Relaxed structures from a DFT study of an N vacancy near the interface of Si3N4 on Si(001)

They can include metastable forms and reference structures, such as a clean host or a free molecule. Learned potentials proposed many of the starting structures, and made any amorphous part.

A periodic cell (H36N143Si326, net moment 1 μB), relaxed in HSE06:
505
Lattice="11.5491 11.5491 0 -11.5491 11.5491 0 0.5542 0.4135 28.1478" pbc="T T T"
N -0.112 5.05 0.013
Si -4.991 8.947 0.037
Si 6.573 8.962 0.038
H 7.23 14.121 -0.001
N -4.699 15.093 0.011
N -5.003 10.632 0.12
N 6.58 10.651 0.139
N 6.889 15.087 0.053
N -0.127 16.554 0.123
H 0.092 6.032 0.153
H 0.089 17.533 0.257
N -7.524 15.496 0.403
N -7.4 11.825 0.522
N 4.058 15.497 0.478
N 4.173 11.803 0.601
Si -1.837 12.001 0.807
Si 9.724 12.025 0.796
Si -1.577 4.566 0.928
Si -1.834 8.472 0.969
Si -1.612 16.091 0.997
Si -1.814 20.044 0.956
Si 2.466 3.494 1.091
Si -9.001 11.559 1.198
Si 2.504 15.019 1.159
Si -5.932 15.368 1.181
Si 5.659 15.359 1.225
Si 2.827 7.742 1.346
Si 2.563 11.53 1.255
Si 2.82 19.281 1.343
Si -5.926 11.432 1.379
Si 5.662 11.423 1.428
Si -6.336 7.84 1.558
Si 5.221 7.849 1.554
Si -1.565 2.388 2.205
Si -1.58 13.911 2.229
Si 2.13 5.676 2.333
Si -1.76 6.383 2.353
Si 2.134 17.217 2.353
Si -1.767 17.947 2.369
Si -5.655 5.816 2.517
Si -1.918 10.207 2.487
Si 9.641 10.222 2.481
Si -5.666 17.363 2.497
Si 2.175 9.649 2.594
Si -9.381 9.668 2.554
Si -5.569 13.483 2.552
Si 6.004 13.476 2.59
Si -9.282 13.388 2.67
Si 2.277 13.364 2.72
Si -5.846 9.704 2.917
Si 5.724 9.685 2.941
Si 0.19 6.061 3.696
Si -3.525 13.716 3.716
Si 8.051 13.723 3.724
Si 0.189 17.608 3.705
Si 0.21 2.16 3.78
Si -3.658 6.051 3.763
Si 0.101 9.889 3.772
Si 0.206 13.701 3.798
Si -3.672 17.604 3.762
Si 0.108 21.444 3.761
Si 3.968 5.777 3.881
Si -3.735 9.861 3.946
Si 3.973 17.326 3.893
Si 7.836 9.855 3.955
Si -7.41 13.492 4.036
Si 4.156 13.484 4.069
Si -7.717 9.748 4.213
Si 3.85 9.74 4.234
Si -3.616 4.086 5.12
Si 0.183 4.116 5.109
Si 0.167 7.93 5.142
Si -3.623 15.633 5.112
Si 0.181 15.663 5.117
Si 0.172 19.484 5.139
Si 0.169 0.234 5.19
Si -3.696 7.893 5.231
Si 7.856 7.889 5.239
Si -3.663 11.827 5.223
Si 0.165 11.777 5.201
Si 7.901 11.827 5.227
Si 3.952 7.7 5.321
Si -7.505 15.482 5.296
Si 4.049 15.482 5.31
Si 3.948 19.26 5.313
Si -7.551 11.685 5.482
Si 4.009 11.675 5.507
Si -1.72 4.062 6.52
Si -1.726 15.609 6.518
Si 2.062 4.037 6.563
Si -5.619 7.842 6.594
Si 2.021 7.849 6.614
Si 5.934 7.839 6.601
Si -1.744 7.865 6.551
Si -1.746 11.733 6.6
Si 9.814 11.732 6.601
Si -5.532 15.583 6.557
Si 2.063 15.583 6.57
Si 6.022 15.583 6.565
Si -1.737 19.41 6.552
Si 2.023 19.401 6.615
Si -5.545 11.741 6.68
Si 6.019 11.736 6.69
Si -9.537 11.759 6.687
Si 2.013 11.753 6.695
Si -1.741 2.152 7.921
Si -1.743 5.953 7.939
Si -1.744 13.701 7.92
Si -1.739 17.499 7.939
Si 2.035 2.159 7.988
Si -5.585 5.936 7.96
Si 2.049 5.936 7.964
Si 5.966 5.931 7.961
Si -9.483 9.774 7.976
Si -5.582 9.76 7.971
Si -1.75 9.772 7.953
Si 2.063 9.768 7.98
Si 5.973 9.755 7.979
Si 9.806 9.77 7.954
Si -5.577 13.699 7.98
Si 2.035 13.704 7.992
Si 5.975 13.697 7.985
Si 2.052 17.485 7.964
Si -3.668 5.948 9.317
Si 0.154 5.935 9.341
Si 4.005 5.955 9.287
Si -3.672 9.742 9.343
Si 7.885 9.737 9.346
Si -7.532 9.776 9.308
Si 4.016 9.769 9.307
Si -7.545 13.704 9.296
Si -3.646 13.698 9.32
Si 4.005 13.699 9.299
Si 7.904 13.696 9.323
Si -3.664 17.493 9.316
Si 0.159 17.479 9.342
Si 4.006 17.506 9.29
Si 0.133 2.151 9.352
Si 0.159 9.746 9.356
Si 0.13 13.697 9.352
Si 0.167 21.295 9.356
Si -7.535 11.736 10.601
Si -3.665 11.733 10.613
Si 0.154 11.724 10.634
Si 4.009 11.727 10.598
Si 7.885 11.728 10.614
Si 11.713 11.726 10.632
Si -3.679 4.062 10.72
Si 0.157 4.06 10.745
Si 3.993 4.069 10.683
Si -3.686 7.82 10.744
Si 4.008 7.842 10.703
Si 7.867 7.813 10.745
Si -3.673 15.61 10.722
Si 0.161 15.604 10.748
Si 3.993 15.616 10.683
Si 4.011 19.396 10.702
Si 0.165 7.819 10.754
Si 0.174 19.365 10.751
Si -5.606 11.774 11.934
Si 5.938 11.756 11.931
Si -1.761 11.669 11.982
Si 2.094 11.743 11.959
Si 9.797 11.671 11.974
Si -9.447 11.755 11.965
Si -5.642 15.629 12.047
Si 5.904 15.624 12.05
Si -1.763 4.067 12.095
Si 2.103 4.077 12.096
Si -5.638 7.828 12.107
Si -1.767 7.786 12.119
Si 2.108 7.825 12.123
Si 5.912 7.818 12.104
Si -1.756 15.607 12.1
Si 2.107 15.617 12.102
Si -1.757 19.323 12.114
Si 2.116 19.375 12.125
Si 2.055 9.846 13.335
Si -5.578 9.87 13.286
Si 5.959 9.853 13.29
Si -1.751 13.601 13.293
Si 9.806 13.607 13.278
Si -5.67 13.679 13.33
Si 5.87 13.66 13.318
Si 2.07 21.402 13.333
Si 2.145 2.106 13.363
Si -1.769 9.758 13.376
Si 9.788 9.751 13.355
Si 2.142 13.637 13.359
Si -1.763 5.912 13.598
Si 2.126 5.924 13.601
Si 5.874 5.902 13.567
Si -1.751 17.452 13.6
Si 2.137 17.47 13.603
Si 5.872 17.455 13.563
Si 7.844 13.557 14.526
Si 0.182 2.026 14.607
Si -7.508 10.021 14.578
Si 4.021 9.992 14.583
Si 0.182 13.545 14.607
Si -3.706 13.576 14.559
Si 7.854 9.726 14.677
Si -3.704 9.752 14.704
Si 0.146 9.753 14.73
Si 0.152 21.315 14.711
Si -7.527 13.749 14.812
Si 4.017 13.708 14.805
Si -3.753 5.842 14.927
Si -3.742 17.375 14.925
Si 0.197 5.907 14.986
Si 0.214 17.45 14.99
Si 4.009 5.92 15.113
Si 4.02 17.461 15.118
Si 7.834 11.707 15.921
Si -7.436 8.215 15.973
Si 4.069 8.196 15.991
Si -3.725 11.736 15.963
Si 0.097 11.695 16.038
Si 11.639 11.714 16.013
Si 0.176 3.79 16.122
Si 7.76 7.849 16.135
Si -7.544 11.832 16.135
Si 4.002 11.787 16.143
Si -3.702 15.288 16.123
Si 0.185 15.312 16.108
Si 7.851 15.275 16.072
Si -3.796 7.868 16.155
Si 0.285 19.511 16.238
Si 0.266 7.942 16.259
Si 3.994 15.327 16.576
Si -7.564 15.376 16.591
H -1.929 9.778 17.137
H 9.604 9.772 17.13
Si -1.765 3.147 17.272
Si -1.824 8.285 17.316
Si -1.862 12.218 17.289
Si 9.679 12.216 17.262
Si -1.742 14.688 17.287
Si -1.814 19.828 17.289
Si 5.881 8.479 17.442
Si 2.308 8.587 17.447
Si -5.552 11.737 17.435
Si 1.993 11.714 17.429
Si 6.021 11.663 17.396
Si -9.567 11.786 17.394
Si 2.348 20.221 17.388
Si -5.658 8.548 17.472
Si 6.164 14.74 17.646
Si -5.41 14.814 17.714
Si 1.826 14.804 17.748
Si 1.811 3.333 17.783
N 6.096 10.08 18.165
N -9.437 10.239 18.243
N -5.488 10.151 18.192
N 2.103 10.166 18.29
N 1.611 1.636 18.475
N 1.647 13.132 18.494
N 6.272 13.074 18.459
N -5.357 13.152 18.517
N 2.772 18.973 18.538
N 2.707 7.316 18.577
N 5.59 7.258 18.637
H 6.32 6.56 18.726
N -5.903 7.388 18.742
N -1.764 4.011 18.846
H -5.165 6.697 18.816
H 6.886 10.041 18.819
H -4.746 10.106 18.899
N -1.702 15.524 18.877
N 6.644 15.871 18.933
H 0.043 18.712 18.879
N 1.368 4.521 19.031
H 0.013 6.951 19.04
N -4.873 15.908 19.012
N 1.363 16.025 18.954
Si 9.93 11.087 19.345
Si 4.144 6.824 19.446
N -0.426 9.848 19.427
Si -1.611 11.125 19.393
N 4.027 16.644 19.43
Si 4.177 18.377 19.407
N -0.404 21.384 19.393
Si 1.363 18.87 19.529
Si 1.355 7.12 19.641
Si -1.737 8.691 19.616
Si -1.702 20.201 19.597
Si -3.329 4.066 19.661
Si -0.237 4.237 19.736
N 4.009 5.089 19.719
Si -3.275 15.594 19.674
Si 1.23 10.051 19.815
Si -0.18 15.743 19.771
Si 1.246 21.676 19.769
Si 0.733 1.325 20.014
N 8.768 10.006 20.074
N -2.796 10.06 20.117
Si 0.811 12.849 20.058
N 10.639 12.335 20.212
N -0.852 12.372 20.221
Si 6.412 13.239 20.215
Si 5.375 15.845 20.184
Si -5.123 13.31 20.263
Si -6.086 16.02 20.348
Si 2.49 16.433 20.264
H 10.018 13.117 20.385
H -1.464 13.157 20.407
Si 2.479 4.7 20.495
N 1.64 20.267 20.539
N 0.373 2.864 20.6
N 1.533 8.6 20.569
N -3.639 14.131 20.598
N 7.814 14.177 20.604
N 5.102 14.253 20.701
N 0.54 14.413 20.667
H 6.235 8.935 20.827
N -9.974 11.515 20.781
N 1.605 11.454 20.824
N 1.754 17.87 20.808
H -7.526 10.218 20.86
N -6.292 14.437 20.921
N 1.888 6.231 20.993
N -2.253 7.754 20.996
H -5.4 8.691 21.019
H 3.984 10.067 20.999
N -2.209 19.274 20.992
N -3.16 5.048 21.078
N 4.2 7.531 21.071
N -3.059 16.533 21.113
N -0.605 5.058 21.249
N 4.16 18.71 21.181
N -0.541 16.563 21.287
N -5.574 12.136 21.483
N 6.009 12.132 21.522
N -5.587 17.119 21.543
Si 2.583 19.261 21.523
H -5.023 5.786 21.592
Si 2.596 7.722 21.562
Si -3.188 9.216 21.601
Si 8.395 9.208 21.585
Si -1.957 6.144 21.682
N -4.914 9.239 21.725
N 6.67 9.293 21.675
N 5.789 16.646 21.659
H -4.579 17.125 21.656
Si -1.879 17.673 21.706
N 3.106 15.921 21.816
N -7.546 10.389 21.865
Si -0.352 3.461 22.003
N 4.023 10.412 21.954
Si -3.134 15.063 21.99
Si 8.275 15.142 21.988
Si -0.25 14.983 22.053
Si -8.884 11.47 22.178
Si 2.669 11.464 22.246
Si 4.893 13.345 22.162
Si -6.634 13.353 22.197
Si 4.294 17.247 22.211
Si -5.838 10.588 22.274
Si 5.732 10.6 22.31
N -8.351 13.115 22.261
N -1.804 2.761 22.37
Si 5.124 6.805 22.357
H 0.042 8.702 22.419
N 3.179 13.119 22.358
N -1.693 14.235 22.403
Si 2.451 3.122 22.544
H 0.065 20.283 22.475
H -0.51 11.56 22.826
H 11.014 11.573 22.784
Si 2.531 14.652 22.841
N -0.223 19.497 23.044
N 0.817 3.031 23.135
N -0.23 7.96 23.05
N 2.444 8.13 23.134
N 2.423 19.629 23.108
N -2.568 9.535 23.229
N 8.988 9.53 23.221
N 0.858 14.583 23.238
N -2.263 6.414 23.414
N -2.22 17.947 23.428
N -3.483 15.336 23.691
N 7.983 15.362 23.704
N 4.355 6.103 23.836
Si -1.72 8.079 23.824
N -9.441 10.858 23.766
N 2.102 10.863 23.831
N -0.648 11.522 23.833
N 10.895 11.531 23.794
N -6.074 13.543 23.82
N 5.444 13.568 23.827
Si -1.711 19.628 23.828
Si 1.13 7.441 23.918
N -3.302 12.48 23.87
N 8.225 12.489 23.87
Si -2.394 13.93 23.93
Si 9.092 13.966 23.9
N 4.232 17.492 23.917
Si 1.126 18.981 23.941
N 3.223 3.625 24.01
N 1.446 5.802 23.968
N -5.471 10.816 23.987
N 6.076 10.805 24.025
N 1.381 17.342 24.118
Si -2.306 11.064 24.188
Si 9.238 11.08 24.179
Si 2.661 9.282 24.349
H 4.432 19.482 24.257
Si 2.675 20.82 24.29
H 0.73 5.238 24.419
N 3.102 15.072 24.382
Si -3.157 5.326 24.476
Si 2.956 5.259 24.536
H 4.346 7.883 24.548
Si -4.933 12.413 24.453
Si 6.595 12.422 24.461
Si -3.102 16.85 24.492
H 0.622 16.831 24.558
N -7.248 8.841 24.691
Si 0.816 23.115 24.736
Si 0.44 2.764 24.763
N 4.264 8.86 24.812
Si 0.806 11.55 24.794
Si 2.848 16.745 24.757
N -4.5 6.3 24.894
Si 0.475 14.297 24.86
Si -7.092 14.38 24.94
N -4.43 17.834 24.927
N -1.257 2.529 25.039
Si 5.547 5.68 24.987
Si 5.502 17.189 25.024
N -1.229 14.053 25.098
Si 4.482 14.339 25.082
N 1.391 8.428 25.327
Si -5.989 9.785 25.279
Si 5.572 9.778 25.329
N 1.413 20.018 25.308
N 1.321 1.528 25.467
N -1.455 8.401 25.55
N -1.435 19.966 25.546
N 1.316 13.034 25.561
N -6.324 15.71 25.684
N 0.414 4.129 25.795
N 5.249 15.689 25.797
N -2.742 10.83 25.86
N 8.818 10.84 25.856
N 0.427 15.635 25.919
N -2.429 4.882 26.004
N -2.397 16.414 26.032
N 0.358 22.305 26.121
Si -1.208 3.745 26.212
N 0.353 10.715 26.161
N -4.957 12.567 26.186
N 6.598 12.572 26.201
N -7.633 13.348 26.233
Si 0.124 20.628 26.239
N 2.856 5.296 26.317
N -4.572 8.843 26.29
N 7.001 8.835 26.298
Si 0.106 9.04 26.261
N 3.946 13.281 26.334
Si -1.205 15.257 26.282
Si -4.775 7.076 26.447
Si -2.733 9.221 26.357
Si 8.833 9.231 26.356
Si 6.811 7.063 26.471
N -6.809 10.63 26.482
N 2.832 16.88 26.499
N 5.236 6.507 26.565
N 4.815 10.597 26.587
N 5.2 18.066 26.57
Si -6.526 12.241 26.946
Si -9.239 13.311 26.891
Si 1.447 4.613 27.043
Si 4.447 5.047 26.991
H -7.529 10.1 26.952
H 4.045 10.086 26.992
Si -3.547 11.93 27.039
Si 8.021 11.948 27.039
Si 5.069 12.206 27.032
Si 2.329 13.263 26.963
Si 4.458 16.608 27.079
Si 1.442 16.116 27.18
H -1.19 3.268 27.598
Si -2.949 5.085 27.672
N -3.748 6.583 27.688
H -1.242 14.78 27.665
Si -2.946 16.624 27.693
N -3.718 18.134 27.72
Si 0.459 11.074 27.838
Si 0.455 22.663 27.8
N 2.053 3.23 27.875
N -2.512 12.864 27.909
N 9.055 12.896 27.893
N 0.05 9.25 28.029
N -9.509 11.934 27.955
N 2.051 11.882 28.015
N 2.086 14.728 27.959
N 0.059 20.842 28.003
H -3.161 7.316 28.075
H 3.001 8.342 28.065
N -2.709 8.998 28.065
N 8.856 9.011 28.063
H -3.825 14.535 28.098
H -3.126 18.866 28.097
H 3.002 19.863 28.058
